Relaxed structures from a DFT study of an O vacancy near the interface of amorphous SiO2 on amorphous InGaZnO4 (model 2)

They can include metastable forms and reference structures, such as a clean host or a free molecule. Learned potentials proposed many of the starting structures, and made any amorphous part.

A periodic cell (Ga20In20O149Si35Zn20, charge +2), relaxed in HSE06:
244
Lattice="11 0 0 0 11 0 0 0 26.7144" pbc="T T T"
In 0.067 9.145 0.052
O 6.876 1.444 0.182
O 3.425 9.035 0.206
Zn 8.887 0.97 0.303
Zn 10.485 3.307 0.501
O 7.239 3.968 0.545
Zn 5.627 0.18 0.763
O 6.653 6.954 0.81
O 6.662 9.556 0.85
O 9.554 10.267 1.034
Ga 2.426 10.486 1.252
Zn 0.35 5.959 1.351
O 9.484 6.511 1.54
Zn 2.813 7.622 1.48
O 9.292 2.349 1.733
Zn 2.201 2.555 1.681
O 3.969 6.099 1.668
O 4.113 0.076 1.822
O 0.793 4.042 1.817
O 1.26 9.094 1.881
O 1.468 0.842 2.182
In 8.116 9.57 2.434
Zn 10.472 0.906 2.595
In 7.748 3.523 2.65
In 5.634 6.798 2.65
O 1.486 6.671 2.832
O 3.195 3.216 3.147
In 2.962 5.244 3.269
O 4.087 8.481 3.333
O 6.573 5.074 3.446
Ga 9.077 6.513 3.376
O 7.627 7.756 3.417
Ga 4.651 10.207 3.436
O 6.525 2.107 3.499
O 8.938 0.066 3.575
O 9.29 4.662 3.678
Ga 0.932 8.296 3.71
O 6.476 10.294 3.736
In 0.156 3.794 3.828
Zn 4.682 2.373 4.045
Zn 1.876 0.861 4.291
O 0.162 1.845 4.293
O 10.382 7.369 4.393
O 3.843 0.501 4.493
O 4.43 6.182 4.468
Ga 7.338 0.835 4.57
O 0.823 10.025 4.592
O 1.555 4.75 5.141
Zn 10.046 0.104 5.232
Ga 5.85 5.101 5.2
Zn 6.963 8.684 5.188
Ga 3.771 7.743 5.315
O 1.88 7.854 5.384
O 4.592 3.661 5.622
O 8.696 1.51 5.71
O 5.05 9.059 5.846
O 6.631 6.764 6.059
O 8.407 9.66 6.073
O 6.241 0.971 6.249
Ga 2.798 3.69 6.172
In 0.322 6.444 6.181
O 2.39 1.876 6.261
O 7.155 4.212 6.278
Ga 1.155 9.561 6.43
In 4.365 0.068 6.52
In 9.132 3.276 6.647
O 9.576 5.339 6.608
O 0.048 0.038 6.93
O 3.919 6.808 6.981
Ga 7.835 5.859 7.148
Zn 6.19 2.774 7.228
O 2.74 9.932 7.26
Zn 7.906 0.45 7.39
Ga 0.96 1.519 7.428
Zn 5.548 7.748 7.444
O 10.976 8.387 7.404
O 10.985 3.079 7.54
Ga 9.136 8.889 7.561
O 2.751 4.198 7.958
O 8.055 2.317 8.222
O 1.101 6.172 8.184
O 8.434 7.333 8.191
Ga 3.022 6.137 8.381
O 4.485 0.653 8.575
Zn 0.753 4.334 8.789
O 8.405 10.109 8.774
Zn 3.413 2.528 8.878
O 5.413 3.144 8.944
O 7.247 5.301 8.892
O 5.483 8.805 8.966
O 1.728 1.487 9.092
In 3.597 9.745 9.179
Ga 0.667 7.873 9.256
O 2.589 7.789 9.553
Ga 5.742 4.736 9.831
O 4.265 5.866 9.758
Ga 8.746 6.162 9.776
Ga 8.633 2.721 9.923
O 0.472 9.605 10.059
Zn 9.772 10.573 10.114
O 9.989 1.505 10.168
O 10.33 7.102 10.227
O 9.371 4.402 10.317
In 5.373 1.414 10.396
In 6.968 8.948 10.372
Ga 0.717 1.944 10.536
O 3.755 2.644 10.846
O 1.079 3.805 10.752
O 7.35 2.109 11.135
O 7.863 7.123 11.108
O 3.451 10.545 11.056
Ga 3.731 7.076 11.167
O 6.05 10.655 11.284
O 6.021 4.766 11.649
O 8.658 9.724 11.56
Ga 2.771 3.881 11.668
O 5.331 7.908 11.849
In 1.557 10.087 11.755
Zn 10.508 4.661 11.937
O 0.946 1.1 12.12
O 3.062 5.638 12.213
In 9.648 7.933 12.224
O 2.722 8.227 12.299
In 7.513 0.34 12.551
Zn 6.935 3.399 12.67
O 10.788 6.306 12.815
In 6.707 6.407 12.753
In 4.36 9.654 12.768
Zn 1.451 7.053 13.211
O 0.312 9.046 13.288
O 2.547 3.421 13.425
O 6.15 1.889 13.523
O 10.328 3.448 13.614
O 8.069 4.718 13.585
O 8.169 7.557 13.801
O 2.445 10.457 13.797
O 8.951 0.655 13.868
In 0.927 2.098 13.913
O 5.648 10.513 14.117
In 3.446 5.055 14.28
O 5.263 6.199 14.366
Si 1.135 9.836 14.484
Si 9.169 4.063 14.607
Si 5.601 1.006 14.771
O 0.158 0.045 14.986
O 2.174 6.489 15.085
Si 9.517 10.927 15.158
O 4.134 1.484 15.262
Si 8.169 8.056 15.344
O 9.002 9.423 15.34
O 8.326 2.965 15.446
O 4.031 8.212 15.601
O 1.634 2.44 15.741
Si 5.296 7.201 15.677
O 1.438 8.893 15.747
O 9.861 4.962 15.784
O 6.596 8.116 15.752
O 6.589 1.119 16.055
Si 2.53 7.755 16.057
Si 3.15 2.377 16.164
O 3.866 3.945 16.154
O 9.17 0.713 16.514
Si 7.986 1.803 16.506
O 8.823 7.16 16.492
O 5.087 6.178 16.913
Si 9.381 5.785 17.1
Si 4.647 4.713 17.418
O 2.559 7.518 17.636
O 3.145 1.926 17.699
O 5.91 3.855 17.846
O 8.233 5.008 17.93
O 7.96 2.367 18.014
O 10.522 6.153 18.184
O 0.743 0.74 18.457
Si 7.383 3.776 18.517
O 3.633 4.816 18.642
Si 2.01 1.733 18.823
Si 2.566 7.898 19.208
O 1.379 3.138 19.307
O 9.86 9.744 19.315
O 2.978 9.428 19.498
Si 10.853 0.017 19.614
Si 10.841 6.525 19.731
O 1.116 7.506 19.773
O 2.89 1.05 20.003
O 3.631 7.015 20.02
O 7.323 3.789 20.126
Si 3.782 5.426 20.142
O 9.912 1.096 20.398
O 0.119 5.128 20.526
O 9.688 7.397 20.486
Si 9.284 8.955 20.65
Si 2.557 10.577 20.563
Si 1.248 3.973 20.681
O 5.236 5.206 20.731
O 0.959 10.491 20.69
O 2.649 4.712 21.034
O 7.694 9.008 21.037
Si 6.467 4.404 21.348
Si 9.382 0.549 21.831
O 0.973 2.887 21.856
O 9.809 9.942 21.89
O 7.764 0.496 21.97
O 3.211 10.461 22.013
O 7.354 5.442 22.182
O 5.849 3.236 22.282
Si 7.245 9.97 22.288
O 5.658 9.827 22.43
O 10.029 1.475 22.982
Si 4.396 10.586 23.07
Si 0.439 2.232 23.21
O 4.883 1.077 23.449
O 9.572 4.927 23.431
O 8.804 7.347 23.422
Si 8.217 5.83 23.472
Si 5.289 2.616 23.635
O 7.851 9.687 23.789
O 1.364 1.178 24.062
O 3.919 3.323 24.215
O 0.408 3.408 24.319
O 0.883 5.962 24.348
Si 8.845 8.594 24.437
O 3.848 9.923 24.442
Si 10.727 4.84 24.52
O 6.426 2.842 24.786
O 7.427 5.598 24.835
O 3.115 7.365 24.866
O 10.3 9.045 24.916
Si 2.019 6.33 25.433
Si 3.925 8.658 25.428
O 5.503 8.292 25.498
Si 1.17 1.217 25.672
Si 3.429 3.49 25.734
O 2.714 4.922 25.936
O 8.129 8.121 25.868
O 10.153 4.866 26.068
O 10.703 1.635 26.222
O 2.326 2.33 26.284
O 1.509 10.766 26.322
Si 6.331 2.923 26.396
Si 6.67 8.26 26.578
O 4.721 3.171 26.708
In 8.244 5.787 26.669
O 1.259 7.061 26.691

A periodic cell (Ga20In20O149Si35Zn20), relaxed in HSE06:
244
Lattice="11 0 0 0 11 0 0 0 26.7144" pbc="T T T"
O 1.395 6.979 0.026
In 8.402 5.854 0.148
In 0.017 9.01 0.079
Zn 8.952 1.019 0.246
O 6.989 1.435 0.179
O 3.477 9.066 0.154
Zn 10.546 3.364 0.548
O 7.269 3.973 0.565
O 6.724 7.003 0.731
O 6.857 9.576 0.977
O 9.756 10.436 1.022
Ga 2.526 10.53 1.147
O 9.784 7.54 1.19
Zn 6.026 0.329 1.423
Zn 2.823 7.627 1.351
Zn 0.236 6.19 1.551
Zn 2.224 2.612 1.67
O 4.039 6.22 1.734
O 9.395 2.338 1.764
O 1.408 9.146 1.811
O 0.799 4.154 1.886
O 4.21 10.983 1.866
O 1.575 0.873 2.127
In 8.548 9.121 2.265
Zn 10.51 0.725 2.47
In 5.845 6.536 2.577
In 7.81 3.401 2.666
O 1.52 6.76 2.918
O 3.32 3.311 3.022
O 6.507 1.802 3.205
In 2.967 5.306 3.305
O 7.569 7.546 3.415
O 6.474 4.796 3.529
Ga 8.99 6.107 3.45
Ga 4.493 10.183 3.532
O 8.897 10.745 3.527
Ga 1.499 8.495 3.667
O 3.428 8.712 3.711
In 0.152 3.651 3.816
O 6.309 10.098 3.78
Zn 4.739 2.38 3.961
O 0.141 1.67 4.208
Zn 1.884 0.812 4.258
O 9.2 4.136 4.277
Ga 7.299 0.578 4.436
O 3.823 0.596 4.52
O 4.471 6.298 4.46
O 10.133 6.965 4.557
O 0.866 9.999 4.606
Zn 10.05 0.091 5.134
O 1.562 4.66 5.09
Zn 6.912 8.583 5.111
Ga 5.759 5.097 5.272
Ga 3.688 7.733 5.472
O 8.585 1.376 5.557
O 4.547 3.627 5.55
O 1.77 7.794 5.562
O 4.998 9.023 5.957
Ga 2.768 3.611 6.139
O 6.605 6.715 6.122
O 8.267 9.594 6.113
O 6.158 0.953 6.216
In 0.235 6.374 6.162
O 2.326 1.813 6.277
In 9.027 3.256 6.334
O 7.057 4.206 6.364
In 4.292 0.067 6.529
Ga 1.071 9.499 6.463
O 10.962 10.994 6.904
O 9.536 5.284 7.095
O 3.907 6.725 7.064
Zn 7.855 0.391 7.265
Zn 6.163 2.688 7.259
Ga 7.732 5.795 7.277
O 2.661 9.912 7.284
Ga 0.865 1.499 7.41
O 10.85 3.02 7.367
Zn 5.531 7.737 7.488
O 10.866 8.359 7.481
Ga 9.039 8.847 7.572
O 2.814 4.125 7.888
O 8.053 2.264 8.096
O 1.03 6.095 8.195
O 8.213 7.388 8.308
Ga 2.933 5.955 8.378
O 4.402 0.624 8.593
Zn 10.894 4.525 8.601
O 8.356 10.118 8.787
Zn 3.31 2.516 8.878
O 5.404 3.075 8.991
O 7.153 5.272 9.028
O 5.408 8.751 9.048
O 1.623 1.475 9.088
Ga 0.628 7.832 9.25
In 3.53 9.706 9.177
O 2.533 7.754 9.573
Ga 8.585 2.695 9.787
O 4.13 5.759 9.824
Ga 8.664 6.195 9.797
Ga 5.631 4.667 9.899
Zn 9.799 10.58 10.036
O 9.458 4.391 10.123
O 0.458 9.573 10.082
O 9.94 1.514 10.18
O 10.279 7.08 10.234
In 7.009 8.986 10.291
In 5.282 1.368 10.398
Ga 0.668 1.995 10.541
O 3.702 2.656 10.848
O 1.03 3.789 10.91
O 7.343 2.158 11.086
Ga 3.654 7.08 11.15
O 3.453 10.56 11.059
O 7.834 7.152 11.159
O 6.072 10.654 11.293
O 8.688 9.747 11.533
Ga 2.735 3.9 11.689
O 5.931 4.763 11.725
In 1.542 10.109 11.759
Zn 10.558 4.683 11.91
O 5.256 7.872 11.881
O 0.899 1.1 12.118
In 9.623 7.956 12.233
O 2.974 5.673 12.258
O 2.673 8.261 12.302
In 7.602 0.411 12.439
Zn 6.92 3.404 12.661
O 10.742 6.32 12.832
In 6.657 6.436 12.76
In 4.363 9.648 12.752
Zn 1.421 7.061 13.201
O 0.279 9.059 13.317
O 6.192 1.846 13.488
O 2.62 3.415 13.463
O 10.334 3.458 13.623
O 8.07 4.725 13.563
O 8.136 7.583 13.825
O 2.413 10.49 13.806
O 8.931 0.677 13.879
In 0.957 2.119 13.894
O 5.569 10.493 14.168
In 3.452 5.098 14.277
O 5.27 6.221 14.418
Si 1.112 9.857 14.493
Si 9.17 4.085 14.593
Si 5.608 1 14.748
O 0.141 0.066 15.009
O 2.158 6.513 15.092
O 4.163 1.562 15.229
Si 9.503 10.957 15.166
Si 8.152 8.088 15.36
O 8.982 9.456 15.369
O 8.316 3.014 15.464
O 4.019 8.238 15.614
O 1.644 2.466 15.739
Si 5.291 7.241 15.71
O 9.864 5 15.764
O 6.588 8.156 15.8
O 1.429 8.922 15.765
O 6.587 1.144 16.045
Si 3.17 2.432 16.133
Si 2.517 7.777 16.057
O 3.874 4.007 16.169
O 9.162 0.754 16.519
Si 7.973 1.839 16.509
O 8.817 7.187 16.504
O 5.087 6.235 16.962
Si 9.407 5.817 17.088
Si 4.665 4.754 17.435
O 2.561 7.519 17.635
O 3.192 1.98 17.67
O 5.948 3.915 17.839
O 7.948 2.394 18.026
O 8.293 5.028 17.952
O 10.572 6.199 18.147
O 0.795 0.791 18.41
Si 7.408 3.818 18.534
O 3.686 4.825 18.69
Si 2.057 1.784 18.79
Si 2.606 7.917 19.199
O 9.921 9.789 19.248
O 1.429 3.182 19.295
O 3.023 9.452 19.453
Si 10.906 0.062 19.564
Si 10.878 6.559 19.703
O 1.163 7.524 19.784
O 2.946 1.086 19.951
O 3.684 7.048 20.012
O 7.344 3.867 20.142
Si 3.822 5.459 20.181
O 9.972 1.153 20.336
O 9.723 7.446 20.43
O 0.134 5.154 20.489
Si 2.613 10.615 20.513
Si 9.329 9.009 20.586
O 1.016 10.53 20.632
Si 1.271 4.01 20.674
O 5.257 5.242 20.819
O 2.656 4.77 21.047
O 7.741 9.065 20.953
Si 6.501 4.425 21.41
O 7.792 0.552 21.837
Si 9.414 0.61 21.763
O 0.992 2.92 21.834
O 9.86 10.007 21.807
O 3.285 10.51 21.945
Si 7.296 10.027 22.213
O 5.895 3.2 22.271
O 7.368 5.417 22.31
O 5.715 9.828 22.361
O 10.034 1.535 22.925
Si 4.455 10.574 23.029
Si 0.447 2.28 23.201
O 4.976 1.041 23.447
O 9.668 5.08 23.448
O 8.744 7.448 23.37
Si 5.369 2.583 23.646
Si 8.269 5.906 23.558
O 7.954 9.824 23.691
O 1.369 1.22 24.03
O 3.991 3.278 24.203
O 0.412 3.461 24.289
O 3.838 9.862 24.329
O 1.01 5.97 24.374
Si 8.89 8.697 24.391
Si 10.798 4.912 24.555
O 6.511 2.838 24.78
O 10.37 9.073 24.849
O 3.259 7.317 24.9
O 7.604 5.679 24.977
Si 3.998 8.681 25.403
Si 2.149 6.293 25.473
O 5.589 8.444 25.503
Si 1.198 1.226 25.655
Si 3.515 3.439 25.732
O 8.151 8.322 25.803
O 2.853 4.889 25.942
O 10.248 4.931 26.11
O 10.753 1.725 26.19
O 2.37 2.334 26.256
O 1.543 10.78 26.265
Si 6.417 2.897 26.404
Si 6.75 8.387 26.59
O 4.798 3.111 26.695

A periodic cell (Ga20In20O149Si35Zn20), relaxed in HSE06:
244
Lattice="11 0 0 0 11 0 0 0 26.7144" pbc="T T T"
O 6.941 1.415 0.123
O 3.527 9.048 0.101
In 10.957 9.012 0.072
Zn 9.004 1.185 0.212
In 8.499 5.676 0.215
Zn 10.749 3.528 0.586
O 7.191 3.907 0.581
O 6.732 6.852 0.737
Zn 5.845 0.092 0.872
O 6.753 9.421 0.914
O 9.724 10.569 0.978
Ga 2.529 10.505 1.072
Zn 2.611 7.558 1.175
O 9.749 7.864 1.4
Zn 2.356 2.534 1.714
O 3.901 6.291 1.725
O 4.207 0.028 1.77
O 9.514 2.459 1.782
O 1.476 9.144 1.8
O 1.022 4.032 2.034
O 1.613 0.831 2.144
In 8.466 9.273 2.242
Zn 10.531 0.757 2.423
Zn 10.489 6.463 2.469
In 5.699 6.671 2.545
In 7.884 3.503 2.62
O 3.536 3.367 2.917
O 1.361 6.801 2.993
In 2.772 5.252 3.161
O 6.601 2.085 3.415
O 7.38 7.74 3.424
Ga 4.52 10.283 3.449
O 8.899 10.844 3.532
O 6.75 5.106 3.592
Ga 1.631 8.543 3.625
In 0.018 3.603 3.784
O 3.531 8.761 3.767
O 6.309 10.277 3.776
Zn 4.77 2.393 3.976
Zn 1.866 0.772 4.214
O 0.141 1.633 4.245
Ga 8.21 6.219 4.313
Ga 7.353 0.721 4.403
O 9.115 4.104 4.395
O 4.434 6.238 4.423
O 3.807 0.628 4.49
O 9.954 6.744 4.502
O 0.899 9.951 4.612
O 1.499 4.624 5.092
Zn 6.856 8.813 5.084
Zn 10.054 0.083 5.154
Ga 5.688 5.069 5.274
Ga 3.76 7.693 5.474
O 4.515 3.62 5.557
O 1.834 7.743 5.606
O 8.597 1.347 5.66
O 6.983 6.624 5.814
O 5.08 8.97 6.02
Ga 2.737 3.614 6.134
In 0.262 6.32 6.107
O 8.315 9.597 6.105
O 6.13 0.956 6.295
O 2.375 1.799 6.342
In 9.02 3.234 6.4
O 6.969 4.199 6.425
In 4.236 0.147 6.529
Ga 1.093 9.465 6.456
O 0.005 10.968 6.911
O 9.532 5.293 7.145
O 4.145 6.641 7.059
Zn 7.834 0.374 7.29
Zn 6.148 2.659 7.326
Ga 7.71 5.743 7.315
O 2.699 9.879 7.261
Ga 0.874 1.486 7.426
O 10.867 3.017 7.406
O 10.841 8.322 7.44
Zn 5.596 7.844 7.571
Ga 9.016 8.814 7.573
O 2.836 4.145 7.882
O 8.051 2.278 8.14
O 1.079 6.101 8.162
Ga 3.001 5.977 8.349
O 8.037 7.412 8.276
O 4.365 0.644 8.619
Zn 10.935 4.538 8.63
O 8.364 10.098 8.795
Zn 3.299 2.533 8.886
O 1.623 1.463 9.112
O 5.397 3.06 9.052
O 7.143 5.252 9.063
O 5.382 8.797 9.146
Ga 0.644 7.823 9.207
In 3.497 9.748 9.196
O 2.558 7.758 9.521
Ga 8.586 2.708 9.824
O 4.146 5.773 9.836
Ga 8.635 6.201 9.803
Ga 5.619 4.65 9.946
Zn 9.826 10.572 10.015
O 9.453 4.41 10.144
O 10.227 7.133 10.144
O 0.498 9.573 10.058
O 9.935 1.51 10.205
In 7.014 9.013 10.342
In 5.223 1.353 10.453
Ga 0.664 2.001 10.554
O 3.668 2.68 10.866
O 1.011 3.807 10.89
O 7.346 2.184 11.119
Ga 3.676 7.096 11.148
O 3.468 10.604 11.088
O 7.832 7.162 11.174
O 6.087 10.676 11.341
O 8.712 9.767 11.537
Ga 2.704 3.931 11.696
O 5.915 4.773 11.764
In 1.545 10.126 11.767
Zn 10.531 4.673 11.92
O 5.263 7.881 11.919
O 0.9 1.112 12.134
In 9.625 7.973 12.231
O 2.973 5.698 12.263
O 2.673 8.282 12.262
In 7.642 0.454 12.437
Zn 6.906 3.412 12.693
O 10.761 6.344 12.764
In 6.661 6.445 12.788
In 4.365 9.658 12.78
Zn 1.439 7.067 13.185
O 0.285 9.064 13.321
O 6.201 1.837 13.504
O 2.58 3.444 13.466
O 10.323 3.472 13.625
O 8.065 4.742 13.572
O 8.151 7.594 13.832
O 2.42 10.48 13.815
O 8.965 0.706 13.882
In 0.942 2.129 13.912
O 5.558 10.486 14.21
In 3.451 5.1 14.29
O 5.268 6.219 14.434
Si 1.115 9.857 14.505
Si 9.16 4.095 14.603
Si 5.609 0.998 14.767
O 0.15 0.068 15.024
O 2.154 6.524 15.081
O 4.16 1.577 15.212
Si 9.51 10.976 15.176
Si 8.159 8.102 15.367
O 8.966 9.483 15.365
O 8.305 3.022 15.466
O 4.019 8.233 15.632
O 1.643 2.474 15.749
Si 5.292 7.237 15.728
O 9.859 5.011 15.763
O 6.594 8.147 15.807
O 1.428 8.922 15.776
O 6.584 1.156 16.066
Si 3.171 2.427 16.14
Si 2.512 7.774 16.068
O 3.873 4.003 16.178
O 9.165 0.775 16.526
Si 7.97 1.855 16.525
O 8.848 7.213 16.504
O 5.092 6.229 16.976
Si 9.404 5.828 17.09
Si 4.661 4.75 17.448
O 2.547 7.502 17.642
O 3.201 1.929 17.659
O 5.938 3.906 17.862
O 8.262 5.055 17.928
O 7.959 2.42 18.036
O 10.57 6.174 18.152
O 0.787 0.756 18.397
Si 7.406 3.84 18.546
O 3.666 4.824 18.684
Si 2.052 1.748 18.774
O 1.438 3.168 19.23
Si 2.585 7.9 19.21
O 9.916 9.742 19.235
Si 10.888 0.028 19.548
O 3.003 9.434 19.461
Si 10.87 6.524 19.713
O 1.143 7.504 19.791
O 2.929 1.06 19.95
O 3.657 7.032 20.026
O 7.366 3.907 20.152
Si 3.809 5.444 20.182
O 9.938 1.109 20.308
O 9.705 7.404 20.43
O 0.138 5.11 20.475
Si 2.586 10.594 20.523
Si 1.277 3.96 20.634
Si 9.316 8.971 20.578
O 0.989 10.509 20.628
O 5.256 5.248 20.792
O 7.725 9.037 20.925
O 2.654 4.722 21.036
Si 6.494 4.445 21.415
O 1.008 2.806 21.73
O 7.791 0.523 21.848
Si 9.408 0.575 21.752
O 9.84 9.967 21.801
O 3.226 10.482 21.969
O 5.873 3.206 22.239
Si 7.272 9.998 22.184
O 5.681 9.87 22.271
O 7.315 5.435 22.354
O 10.048 1.505 22.896
Si 4.444 10.593 22.999
Si 0.479 2.232 23.136
O 4.914 1.078 23.399
O 9.642 4.982 23.371
O 8.8 7.388 23.39
Si 5.314 2.615 23.614
Si 8.284 5.856 23.583
O 7.87 9.727 23.672
O 1.369 1.182 24.009
O 0.518 3.467 24.148
O 3.947 3.338 24.157
O 0.984 5.994 24.192
O 3.948 9.883 24.346
Si 10.827 4.879 24.435
Si 8.873 8.662 24.385
O 6.452 2.842 24.756
O 3.237 7.336 24.758
O 10.314 9.156 24.841
O 7.67 5.623 25.024
Si 2.062 6.375 25.331
Si 4.023 8.63 25.346
O 5.593 8.258 25.453
Si 1.188 1.265 25.633
Si 3.445 3.517 25.681
O 8.172 8.24 25.805
O 2.761 4.965 25.872
O 10.338 4.884 25.984
O 10.775 1.839 26.17
O 2.357 2.367 26.22
O 1.517 10.816 26.255
Si 6.337 2.889 26.379
O 1.298 7.162 26.515
Si 6.752 8.191 26.544
O 4.729 3.159 26.645

A periodic cell (Ga20In20O149Si35Zn20, charge +1, net moment 1 μB), relaxed in HSE06:
244
Lattice="11 0 0 0 11 0 0 0 26.7144" pbc="T T T"
In 0.056 9.129 0.058
O 6.867 1.437 0.151
O 3.426 9.035 0.197
Zn 8.881 0.97 0.291
Zn 10.488 3.305 0.506
O 7.23 3.961 0.529
Zn 5.632 0.179 0.773
O 6.646 6.944 0.795
O 6.658 9.549 0.846
O 9.551 10.274 1.022
Ga 2.423 10.489 1.235
Zn 0.36 5.965 1.376
O 9.493 6.534 1.528
Zn 2.827 7.645 1.519
O 9.282 2.342 1.716
Zn 2.19 2.569 1.69
O 3.959 6.1 1.674
O 4.109 0.075 1.814
O 0.787 4.042 1.819
O 1.266 9.1 1.875
O 1.46 0.847 2.155
In 8.127 9.554 2.434
Zn 10.46 0.909 2.578
In 7.741 3.522 2.652
In 5.63 6.79 2.651
O 1.485 6.684 2.851
O 3.213 3.216 3.138
In 2.955 5.243 3.284
O 4.067 8.483 3.323
O 6.523 5.044 3.441
Ga 9.079 6.524 3.37
O 7.605 7.742 3.414
Ga 4.644 10.204 3.432
O 6.524 2.085 3.48
O 8.938 0.058 3.578
O 9.263 4.674 3.676
Ga 0.918 8.308 3.715
O 6.47 10.283 3.733
In 0.141 3.801 3.854
Zn 4.693 2.379 4.035
Zn 1.88 0.842 4.249
O 0.176 1.827 4.29
O 10.368 7.388 4.401
O 3.832 0.505 4.48
O 4.42 6.188 4.485
Ga 7.336 0.823 4.562
O 0.825 10.035 4.596
Zn 10.078 0.156 5.217
O 1.582 4.748 5.167
Ga 5.845 5.103 5.205
Zn 6.946 8.685 5.18
Ga 3.757 7.747 5.323
O 1.869 7.869 5.401
O 4.608 3.648 5.643
O 8.689 1.508 5.708
O 5.028 9.07 5.848
O 6.627 6.769 6.069
O 8.368 9.665 6.097
O 6.227 0.973 6.245
Ga 2.813 3.683 6.187
In 0.324 6.428 6.175
O 2.429 1.862 6.314
O 7.157 4.222 6.285
Ga 1.146 9.555 6.434
In 4.333 0.096 6.513
In 9.14 3.279 6.634
O 9.578 5.345 6.675
O 0.04 0.035 6.941
O 3.915 6.822 7
Zn 6.182 2.777 7.213
Ga 7.825 5.862 7.163
O 2.724 9.943 7.276
Zn 7.895 0.441 7.371
Ga 0.97 1.504 7.444
Zn 5.548 7.768 7.438
O 10.965 8.387 7.425
O 10.983 3.056 7.568
Ga 9.126 8.887 7.562
O 2.756 4.194 7.979
O 8.058 2.312 8.217
O 1.108 6.178 8.204
O 8.403 7.349 8.221
Ga 3.025 6.131 8.389
O 4.487 0.65 8.585
Zn 0.761 4.335 8.776
O 8.4 10.11 8.791
Zn 3.413 2.515 8.88
O 5.42 3.138 8.95
O 7.243 5.297 8.911
O 5.479 8.798 8.981
O 1.729 1.467 9.117
In 3.599 9.746 9.178
Ga 0.667 7.866 9.258
O 2.595 7.793 9.577
Ga 5.737 4.73 9.837
O 4.259 5.856 9.775
Ga 8.743 6.161 9.781
Ga 8.633 2.725 9.91
O 0.473 9.595 10.078
Zn 9.787 10.576 10.102
O 9.982 1.507 10.197
O 10.333 7.095 10.24
O 9.359 4.402 10.339
In 7.003 8.963 10.337
In 5.38 1.41 10.389
Ga 0.712 1.949 10.544
O 1.078 3.807 10.765
O 3.764 2.645 10.854
O 7.355 2.112 11.137
O 7.867 7.134 11.116
O 3.46 10.547 11.062
Ga 3.725 7.086 11.165
O 6.064 10.65 11.289
O 8.678 9.731 11.565
Ga 2.775 3.885 11.665
O 6.014 4.766 11.662
In 1.567 10.09 11.761
Zn 10.513 4.668 11.935
O 5.324 7.9 11.861
O 0.946 1.101 12.128
O 3.05 5.645 12.217
In 9.654 7.934 12.221
O 2.724 8.235 12.317
In 7.543 0.352 12.53
Zn 6.938 3.401 12.667
In 6.703 6.418 12.745
O 10.786 6.305 12.835
In 4.38 9.656 12.756
Zn 1.452 7.054 13.206
O 0.312 9.049 13.3
O 2.559 3.422 13.428
O 6.171 1.881 13.528
O 10.333 3.445 13.622
O 8.068 4.714 13.6
O 8.17 7.557 13.807
O 2.444 10.469 13.808
O 8.947 0.651 13.889
In 0.938 2.1 13.913
O 5.641 10.504 14.134
In 3.452 5.064 14.271
O 5.268 6.202 14.378
Si 1.139 9.839 14.491
Si 9.173 4.059 14.611
Si 5.611 0.999 14.77
O 0.16 0.044 15.004
O 2.177 6.487 15.091
Si 9.521 10.921 15.172
O 4.147 1.495 15.258
Si 8.17 8.053 15.348
O 9.011 9.416 15.36
O 8.336 2.963 15.462
O 4.035 8.212 15.62
O 1.642 2.443 15.745
Si 5.302 7.204 15.685
O 9.867 4.958 15.789
O 6.6 8.122 15.763
O 1.444 8.896 15.756
O 6.591 1.116 16.063
Si 2.531 7.753 16.06
Si 3.16 2.383 16.158
O 3.874 3.952 16.154
O 9.171 0.705 16.53
Si 7.988 1.797 16.513
O 8.816 7.151 16.499
O 5.104 6.181 16.926
Si 9.384 5.78 17.101
Si 4.654 4.715 17.418
O 2.554 7.507 17.64
O 3.158 1.925 17.693
O 5.913 3.855 17.854
O 8.243 4.999 17.939
O 7.957 2.359 18.022
O 10.527 6.154 18.182
O 0.75 0.739 18.447
Si 7.386 3.771 18.522
O 3.634 4.819 18.638
Si 2.018 1.732 18.812
Si 2.565 7.895 19.207
O 1.386 3.139 19.293
O 9.868 9.739 19.303
O 2.979 9.427 19.488
Si 10.857 0.015 19.601
Si 10.844 6.524 19.73
O 1.116 7.508 19.779
O 2.895 1.048 19.993
O 3.63 7.015 20.024
O 7.328 3.785 20.13
Si 3.785 5.426 20.139
O 9.913 1.096 20.378
O 0.126 5.125 20.518
O 9.689 7.396 20.48
Si 9.287 8.956 20.641
Si 2.56 10.576 20.555
Si 1.253 3.967 20.672
O 5.244 5.21 20.716
O 0.963 10.492 20.678
O 2.654 4.706 21.028
O 7.697 9.011 21.022
Si 6.466 4.402 21.349
Si 9.381 0.554 21.814
O 0.977 2.87 21.832
O 7.763 0.497 21.945
O 9.813 9.948 21.873
O 3.215 10.452 22.001
O 7.35 5.44 22.183
O 5.832 3.234 22.266
Si 7.247 9.973 22.277
O 5.66 9.826 22.413
O 10.024 1.485 22.96
Si 4.398 10.58 23.064
Si 0.44 2.232 23.198
O 4.881 1.074 23.429
O 9.58 4.944 23.411
O 8.788 7.359 23.403
Si 8.218 5.836 23.471
Si 5.279 2.615 23.626
O 7.859 9.699 23.773
O 1.358 1.175 24.044
O 3.908 3.317 24.197
O 0.416 3.42 24.285
O 0.882 5.969 24.345
Si 8.842 8.598 24.433
O 3.849 9.914 24.428
Si 10.726 4.845 24.512
O 6.421 2.846 24.766
O 7.437 5.6 24.834
O 3.11 7.364 24.858
O 10.299 9.039 24.904
Si 2.016 6.331 25.438
Si 3.923 8.653 25.425
O 5.501 8.287 25.486
Si 1.164 1.212 25.66
Si 3.42 3.484 25.722
O 2.715 4.92 25.92
O 8.119 8.129 25.853
O 10.145 4.853 26.049
O 10.697 1.644 26.191
O 2.32 2.326 26.261
O 1.505 10.761 26.301
Si 6.326 2.919 26.381
Si 6.665 8.256 26.574
O 4.715 3.166 26.686
In 8.246 5.777 26.679
O 1.258 7.057 26.693
